Relaxed crystal structures

NiMnO3 (R-3), relaxed in r2SCAN+U:
{"group": "R-3", "cell": {"a": 4.908, "c": 13.618}, "sites": [["Ni", "6c", 0, 0, 0.3559], ["Mn", "6c", 0, 0, 0.1567], ["O", "18f", 0.3148, 0.0191, 0.2446]]}

Cu2Mn3O8 (C2/m), relaxed in r2SCAN+U:
{"group": "C2/m", "cell": {"a": 9.605, "b": 5.632, "c": 4.925, "beta": 100.72}, "sites": [["Cu", "4i", 0.2188, 0.5, 0.5675], ["Mn", "2c", 0, 0, 0.5], ["Mn", "4g", 0, 0.2581, 0], ["O", "8j", 0.1183, 0.229, 0.3633], ["O", "4i", 0.1008, 0, 0.8619], ["O", "4i", 0.1038, 0.5, 0.8867]]}

Cu3Mn5O12 (Im-3), relaxed in r2SCAN+U:
{"group": "Im-3", "cell": {"a": 7.176}, "sites": [["Mn", "2a", 0, 0, 0], ["Cu", "6b", 0, 0.5, 0.5], ["Mn", "8c", 0.25, 0.25, 0.25], ["O", "24g", 0, 0.3006, 0.1797]]}

Ni2Mn3O8 (C2/m), relaxed in r2SCAN+U:
{"group": "C2/m", "cell": {"a": 9.402, "b": 5.691, "c": 4.875, "beta": 96.67}, "sites": [["Ni", "4i", 0.21, 0.5, 0.5569], ["Mn", "2c", 0, 0, 0.5], ["Mn", "4g", 0, 0.2563, 0], ["O", "8j", 0.117, 0.2289, 0.3498], ["O", "4i", 0.1034, 0, 0.8501], ["O", "4i", 0.1084, 0.5, 0.883]]}

MnGeO3 (R-3), relaxed in r2SCAN+U:
{"group": "R-3", "cell": {"a": 5.021, "c": 14.395}, "sites": [["Mn", "6c", 0, 0, 0.3637], ["Ge", "6c", 0, 0, 0.1573], ["O", "18f", 0.3206, 0.0363, 0.2406]]}

Ni2Mn3O8 (C2/m), relaxed in r2SCAN:
{"group": "C2/m", "cell": {"a": 9.29, "b": 5.662, "c": 4.849, "beta": 95.67}, "sites": [["Ni", "4i", 0.2109, 0.5, 0.5508], ["Mn", "2c", 0, 0, 0.5], ["Mn", "4g", 0, 0.2568, 0], ["O", "8j", 0.1183, 0.2301, 0.3474], ["O", "4i", 0.1047, 0, 0.8464], ["O", "4i", 0.1096, 0.5, 0.878]]}

NiMnO3 (R3c), relaxed in r2SCAN+U:
{"group": "R3c", "cell": {"a": 4.944, "c": 13.308}, "sites": [["Ni", "6a", 0, 0, 0.288], ["Mn", "6a", 0, 0, -0.0084], ["O", "18b", 0.0446, 0.3468, 0.06]]}

NiMn2O4 (Imma), relaxed in r2SCAN+U:
{"group": "Imma", "cell": {"a": 5.886, "b": 5.921, "c": 8.516}, "sites": [["Mn", "4e", 0, 0.25, 0.1149], ["Ni", "4b", 0, 0, 0.5], ["Mn", "4d", 0.25, 0.25, 0.75], ["O", "8h", 0, 0.5324, 0.2532], ["O", "8i", 0.2671, 0.25, 0.973]]}

MnPtO3 (R-3), relaxed in r2SCAN+U:
{"group": "R-3", "cell": {"a": 5.296, "c": 14.144}, "sites": [["Mn", "6c", 0, 0, 0.3652], ["Pt", "6c", 0, 0, 0.1596], ["O", "18f", 0.3139, 0.0162, 0.245]]}

Ni2Mn3O8 (C2/m), relaxed in r2SCAN+U:
{"group": "C2/m", "cell": {"a": 9.802, "b": 5.694, "c": 6.335, "beta": 132.7}, "sites": [["Ni", "4i", 0.1779, 0, 0.4173], ["Mn", "2b", 0, 0.5, 0], ["Mn", "4e", 0.25, 0.25, 0], ["O", "8j", 0.1914, 0.2722, 0.2346], ["O", "4i", 0.4279, 0, 0.2103], ["O", "4i", 0.9154, 0, 0.204]]}
